Relaxed structures from a DFT study of the ligand transfer F* + Hacac → acac* + HF, which hands acac to a top La atom (originally bonded to 9 F) on LaF3(0001)

They can include metastable forms and reference structures, such as a clean host or a free molecule. Learned potentials proposed many of the starting structures, and made any amorphous part.

A slab (C5F81H8La27O2), relaxed in r2SCAN+rVV10 with the first 24 atoms held:
123
Lattice="12.3864 0 0 6.1932 10.727 0 0 0 27.5" pbc="T T F"
F 9.851 0.834 6.003
F 6.738 0.966 6.004
F 1.99 1.778 6.003
F 3.66 4.408 6.004
F 12.938 4.535 6
F 8.18 5.353 6.004
F 9.845 7.982 6
F 6.738 8.114 6.003
F 14.376 8.937 6
F 10.323 3.577 6.57
F 16.513 7.152 6.57
F 10.322 10.725 6.57
F 0 0 7.025
F 6.193 3.575 7.03
F 12.386 7.151 7.018
La 8.314 2.275 7.205
La 4.007 2.389 7.205
La 12.455 2.486 7.204
La 14.505 5.848 7.205
La 10.198 5.968 7.205
La 6.259 6.062 7.205
La 8.312 9.424 7.204
La 16.392 9.543 7.204
La 12.455 9.638 7.205
F 8.259 0 8.006
F 2.063 3.573 8.008
F 8.256 7.152 8.005
F 2.27 0.894 8.419
F 5.834 1.16 8.41
F 10.476 1.52 8.411
F 8.462 4.473 8.421
F 12.027 4.735 8.411
F 4.284 5.096 8.419
F 14.658 8.051 8.409
F 5.832 8.312 8.419
F 10.474 8.67 8.414
F 8.131 2.119 9.604
F 12.669 2.384 9.608
F 3.972 2.627 9.61
F 14.311 5.705 9.599
F 6.487 5.982 9.614
F 10.166 6.21 9.601
F 8.117 9.278 9.615
F 12.678 9.547 9.601
F 16.37 9.784 9.609
F 4.13 0.002 10.384
F 10.319 3.583 10.394
F 4.13 7.147 10.389
La 6.194 1.149 10.832
La 2.111 1.217 10.848
La 10.288 1.222 10.83
F 6.198 3.575 10.813
La 12.386 4.725 10.827
La 8.289 4.802 10.848
F 12.388 7.155 10.84
La 10.282 8.369 10.836
La 14.495 8.369 10.826
La 4.099 4.787 10.853
La 6.191 8.286 10.853
F 6.197 10.723 10.884
F 14.443 3.577 11.29
F 8.263 7.162 11.305
F 14.461 10.725 11.287
F 10.444 5.728 12.046
F 14.604 6.196 12.045
F 4.267 2.136 12.076
F 12.116 2.415 12.063
F 8.405 2.631 12.06
F 5.913 5.963 12.087
F 16.634 9.263 12.071
F 12.101 9.551 12.051
F 8.447 9.777 12.077
F 6.586 1.129 13.228
F 10.151 0.899 13.259
F 1.903 1.484 13.293
F 3.873 4.462 13.255
F 12.676 4.797 13.27
F 8.12 5.126 13.283
F 10.177 8.08 13.296
F 6.561 8.339 13.288
F 14.278 8.602 13.263
F 10.31 3.557 13.634
F 4.141 0.039 13.687
F 4.156 7.151 13.689
La 10.285 5.83 14.436
La 14.551 6.004 14.435
La 12.316 9.635 14.445
La 4.056 2.315 14.509
La 8.364 2.365 14.453
La 12.29 2.481 14.46
La 16.481 9.419 14.47
La 8.4 9.575 14.478
F 6.194 3.58 14.575
La 6.158 6.085 14.561
F 0.012 0.014 14.7
F 12.367 7.16 14.737
F 14.393 3.587 15.075
F 8.318 7.179 15.129
F 14.467 10.703 15.08
F 5.746 0.986 15.635
F 4.091 5.365 15.641
F 2.58 0.837 15.734
F 10.374 1.77 15.685
F 8.789 4.358 15.66
F 11.788 4.502 15.698
F 14.94 8 15.684
F 5.659 8.162 15.708
F 10.41 9.036 15.729
H 4.991 4.202 16.886
O 6.369 5.256 16.998
O 4.671 3.288 17.132
H 4.708 0.798 17.721
C 7.099 4.636 17.806
H 8.533 6.208 17.808
C 5.555 2.725 17.952
H 9.189 4.604 18.24
C 6.737 3.336 18.28
C 8.339 5.28 18.34
C 5.101 1.433 18.515
H 5.907 0.923 19.037
H 7.393 2.833 18.976
H 4.284 1.625 19.217
H 8.204 5.493 19.405

A slab (C5F81H8La27O2), relaxed in r2SCAN+rVV10 with the first 24 atoms held:
123
Lattice="12.3864 0 0 6.1932 10.727 0 0 0 27.5" pbc="T T F"
F 9.851 0.834 6.003
F 6.738 0.966 6.004
F 1.99 1.778 6.003
F 3.66 4.408 6.004
F 12.938 4.535 6
F 8.18 5.353 6.004
F 9.845 7.982 6
F 6.738 8.114 6.003
F 14.376 8.937 6
F 10.323 3.577 6.57
F 16.513 7.152 6.57
F 10.322 10.725 6.57
F 0 0 7.025
F 6.193 3.575 7.03
F 12.386 7.151 7.018
La 8.314 2.275 7.205
La 4.007 2.389 7.205
La 12.455 2.486 7.204
La 14.505 5.848 7.205
La 10.198 5.968 7.205
La 6.259 6.062 7.205
La 8.312 9.424 7.204
La 16.392 9.543 7.204
La 12.455 9.638 7.205
F 8.258 0 8.028
F 2.065 3.576 8.028
F 8.257 7.151 8.029
F 2.293 0.913 8.405
F 5.837 1.132 8.417
F 10.449 1.528 8.41
F 8.488 4.488 8.408
F 12.034 4.712 8.406
F 4.253 5.107 8.416
F 14.678 8.065 8.409
F 5.835 8.287 8.404
F 10.449 8.676 8.405
F 8.067 2.183 9.608
F 12.654 2.322 9.603
F 4.046 2.648 9.61
F 14.257 5.766 9.609
F 6.464 5.9 9.596
F 10.25 6.223 9.598
F 8.067 9.337 9.599
F 12.652 9.46 9.609
F 16.437 9.796 9.606
F 4.132 0 10.331
F 10.318 3.577 10.341
F 4.127 7.147 10.349
La 2.115 1.198 10.839
La 10.294 1.227 10.834
La 12.365 4.735 10.836
La 8.294 4.772 10.83
La 6.173 8.31 10.824
La 14.492 8.339 10.84
La 10.303 8.379 10.83
La 6.163 1.164 10.856
La 4.098 4.795 10.855
F 12.385 0.001 11.029
F 6.192 3.58 11.029
F 12.386 7.156 11.042
F 8.258 7.155 11.247
F 14.44 3.577 11.269
F 14.444 10.724 11.263
F 10.332 5.673 12.039
F 5.935 6.092 12.038
F 8.531 9.692 12.044
F 4.144 2.082 12.074
F 12.104 2.529 12.053
F 8.498 2.557 12.06
F 14.698 6.121 12.071
F 16.535 9.239 12.058
F 12.093 9.681 12.065
F 1.731 1.254 13.228
F 6.453 8.48 13.249
F 10.328 0.899 13.265
F 6.453 1.342 13.291
F 4.202 4.465 13.267
F 8.027 4.925 13.265
F 12.593 5.001 13.261
F 10.343 8.062 13.282
F 14.164 8.472 13.271
F 4.12 0.042 13.72
F 10.334 3.562 13.661
F 16.497 7.157 13.666
La 12.288 2.399 14.449
La 10.33 5.829 14.434
La 6.102 6.037 14.431
La 8.35 9.603 14.44
La 8.377 2.44 14.467
La 14.521 6.044 14.497
La 16.504 9.409 14.462
La 12.267 9.601 14.467
La 4.165 2.306 14.562
F 14.429 3.578 14.746
F 6.247 3.591 14.917
F 8.275 7.154 14.899
F 14.454 10.725 14.896
F 18.547 10.698 14.916
F 12.36 7.165 14.977
F 4.17 5.417 15.644
F 2.463 0.901 15.655
F 5.701 0.85 15.733
F 10.33 1.79 15.698
F 11.872 4.432 15.674
F 8.839 4.456 15.694
F 5.672 8.041 15.674
F 14.969 8.064 15.698
F 10.296 9.014 15.718
O 3.789 3.022 17.03
H 3.007 4.48 16.986
O 14.572 4.998 17.251
H 4.268 0.629 17.669
H 11.951 5.004 17.814
C 3.098 2.398 17.882
C 13.884 4.243 18.093
C 3.55 1.058 18.364
C 1.918 2.98 18.43
H 2.703 0.387 18.5
C 12.665 4.885 18.632
H 12.911 5.879 19.01
H 13.726 2.419 19.15
H 4.03 1.188 19.339
H 12.215 4.286 19.419

A slab (C5F81H8La27O2), relaxed in r2SCAN+rVV10 with the first 24 atoms held:
123
Lattice="12.3864 0 0 6.1932 10.727 0 0 0 27.5" pbc="T T F"
F 9.851 0.834 6.003
F 6.738 0.966 6.004
F 1.99 1.778 6.003
F 3.66 4.408 6.004
F 12.938 4.535 6
F 8.18 5.353 6.004
F 9.845 7.982 6
F 6.738 8.114 6.003
F 14.376 8.937 6
F 10.323 3.577 6.57
F 16.513 7.152 6.57
F 10.322 10.725 6.57
F 0 0 7.025
F 6.193 3.575 7.03
F 12.386 7.151 7.018
La 8.314 2.275 7.205
La 4.007 2.389 7.205
La 12.455 2.486 7.204
La 14.505 5.848 7.205
La 10.198 5.968 7.205
La 6.259 6.062 7.205
La 8.312 9.424 7.204
La 16.392 9.543 7.204
La 12.455 9.638 7.205
F 8.257 0 8.011
F 2.065 3.575 8.01
F 8.257 7.15 8.009
F 2.274 0.898 8.42
F 5.83 1.152 8.415
F 10.471 1.52 8.411
F 8.471 4.476 8.418
F 12.027 4.732 8.407
F 4.277 5.099 8.423
F 14.659 8.055 8.405
F 5.834 8.308 8.416
F 10.47 8.668 8.411
F 8.11 2.134 9.606
F 12.674 2.385 9.606
F 3.989 2.637 9.611
F 14.293 5.722 9.597
F 6.485 5.962 9.609
F 10.189 6.212 9.608
F 8.113 9.279 9.609
F 12.668 9.524 9.607
F 16.373 9.785 9.601
F 4.122 0.003 10.373
F 10.32 3.577 10.372
F 4.133 7.15 10.378
La 6.178 1.153 10.847
La 10.283 1.219 10.832
La 12.376 4.726 10.828
La 8.299 4.793 10.844
La 6.19 8.297 10.841
La 10.282 8.374 10.837
La 14.495 8.366 10.82
F 0.004 0.002 10.885
La 2.112 1.224 10.853
F 6.198 3.58 10.883
La 4.098 4.788 10.857
F 12.386 7.156 10.907
F 8.254 -0.001 11.287
F 14.446 3.586 11.296
F 8.258 7.157 11.297
F 14.635 6.177 12.034
F 4.234 2.125 12.074
F 12.11 2.429 12.057
F 8.44 2.618 12.061
F 10.418 5.694 12.06
F 5.918 5.999 12.068
F 16.618 9.288 12.052
F 12.082 9.59 12.064
F 8.439 9.766 12.069
F 14.253 8.583 13.247
F 10.178 0.909 13.258
F 6.544 1.198 13.253
F 1.885 1.47 13.288
F 3.979 4.484 13.295
F 12.686 4.803 13.26
F 8.086 5.063 13.281
F 10.165 8.054 13.275
F 6.521 8.358 13.284
F 16.524 7.188 13.631
F 4.124 0.015 13.702
F 10.325 3.569 13.654
La 14.542 6.029 14.417
La 8.381 2.394 14.46
La 12.308 2.479 14.457
La 10.271 5.833 14.465
La 6.107 6.067 14.489
La 16.476 9.432 14.452
La 8.381 9.557 14.469
La 12.308 9.626 14.465
La 4.081 2.273 14.553
F 6.205 3.592 14.7
F 18.575 10.724 14.719
F 12.36 7.153 14.754
F 14.472 10.721 15.03
F 14.424 3.607 15.063
F 8.253 7.153 15.084
F 2.502 0.825 15.724
F 5.728 0.903 15.665
F 10.388 1.774 15.679
F 8.795 4.383 15.683
F 11.832 4.503 15.695
F 4.077 5.547 15.653
F 14.918 8.043 15.667
F 5.635 8.113 15.725
F 10.37 8.958 15.698
H 5.708 4.102 16.891
O 4.471 3.121 16.963
O 6.183 4.948 17.188
H 14.095 3.706 17.769
H 2.378 2.071 17.866
C 3.816 3.64 17.908
H 5.824 7.472 17.948
C 5.449 5.424 18.183
C 2.472 3.085 18.251
C 4.318 4.771 18.608
C 5.933 6.711 18.728
H 6.996 6.639 18.965
H 2.29 3.118 19.325
H 3.746 5.191 19.422
H 5.37 7.01 19.608

A slab (C5F80H7La27O2), relaxed in r2SCAN+rVV10 with the first 24 atoms held:
121
Lattice="12.3864 0 0 6.1932 10.727 0 0 0 27.5" pbc="T T F"
F 9.851 0.834 6.003
F 6.738 0.966 6.004
F 1.99 1.778 6.003
F 3.66 4.408 6.004
F 12.938 4.535 6
F 8.18 5.353 6.004
F 9.845 7.982 6
F 6.738 8.114 6.003
F 14.376 8.937 6
F 10.323 3.577 6.57
F 16.513 7.152 6.57
F 10.322 10.725 6.57
F 0 0 7.025
F 6.193 3.575 7.03
F 12.386 7.151 7.018
La 8.314 2.275 7.205
La 4.007 2.389 7.205
La 12.455 2.486 7.204
La 14.505 5.848 7.205
La 10.198 5.968 7.205
La 6.259 6.062 7.205
La 8.312 9.424 7.204
La 16.392 9.543 7.204
La 12.455 9.638 7.205
F 8.257 -0.001 8.044
F 14.449 3.583 8.037
F 8.258 7.148 8.036
F 2.293 0.933 8.403
F 5.852 1.113 8.406
F 10.434 1.536 8.4
F 8.512 4.51 8.423
F 12.033 4.684 8.411
F 4.226 5.109 8.4
F 14.688 8.081 8.383
F 5.865 8.269 8.393
F 10.417 8.677 8.422
F 8.062 2.241 9.597
F 12.624 2.296 9.607
F 4.073 2.644 9.58
F 6.419 5.833 9.603
F 14.21 5.835 9.614
F 10.345 6.223 9.63
F 8.059 9.406 9.625
F 12.602 9.377 9.602
F 16.522 9.781 9.589
F 4.143 0.005 10.324
F 4.133 7.143 10.287
F 10.304 3.586 10.391
La 2.103 1.18 10.827
La 6.196 1.154 10.819
La 10.32 1.215 10.813
La 4.136 4.801 10.811
La 12.341 4.763 10.85
La 6.153 8.328 10.816
La 14.486 8.299 10.802
La 8.275 4.756 10.857
La 10.326 8.39 10.868
F 0.025 0.015 11.001
F 6.179 3.554 10.984
F 8.255 7.166 11.045
F 14.454 10.681 11.044
F 14.455 3.592 11.173
F 12.372 7.147 11.151
F 4.081 2.081 12.014
F 8.567 2.329 12.089
F 12.165 2.656 12.065
F 10.221 5.678 12.142
F 14.823 6.057 12.073
F 5.902 6.193 12.081
F 16.42 9.193 12.061
F 8.668 9.688 12.138
F 12.135 9.77 12.084
F 10.859 0.824 13.146
F 7.557 4.411 13.137
F 6.386 8.967 13.148
F 6.253 1.549 13.246
F 13.978 8.171 13.163
F 1.854 1.381 13.335
F 4.245 4.474 13.296
F 12.585 5.043 13.335
F 10.54 8.135 13.476
F 10.205 3.551 13.816
F 8.14 6.979 13.765
F 4.227 7.25 13.847
F 10.379 10.707 13.923
F 14.633 10.704 13.985
La 4.049 2.278 14.367
La 12.249 2.44 14.444
La 16.747 9.566 14.448
La 8.169 2.399 14.508
La 6.135 5.852 14.5
La 14.564 6.136 14.461
La 8.389 9.305 14.543
La 12.521 9.576 14.484
La 10.328 5.892 14.572
F 14.439 3.651 14.837
F 0.189 0.053 15.163
F 5.969 3.481 15.184
F 12.428 7.148 15.186
F 8.396 4.72 15.528
F 6.246 8.057 15.528
F 10.202 1.456 15.551
F 14.874 8.444 15.552
F 6.662 0.864 15.704
F 11.747 4.327 15.793
F 4.045 5.522 15.762
F 9.303 7.577 15.904
O 2.678 0.957 15.984
O 10.806 9.709 16.29
C 2.449 0.7 17.224
H 12.792 1.202 17.476
C 10.401 9.674 17.481
H 1.511 2.574 17.616
C 1.375 1.521 17.876
C 9.304 10.44 17.951
H 10.929 7.735 18.104
C 11.117 8.761 18.43
H 12.192 8.933 18.351
H 1.349 1.412 18.958
H 9.016 10.311 18.985
H 10.798 8.877 19.463
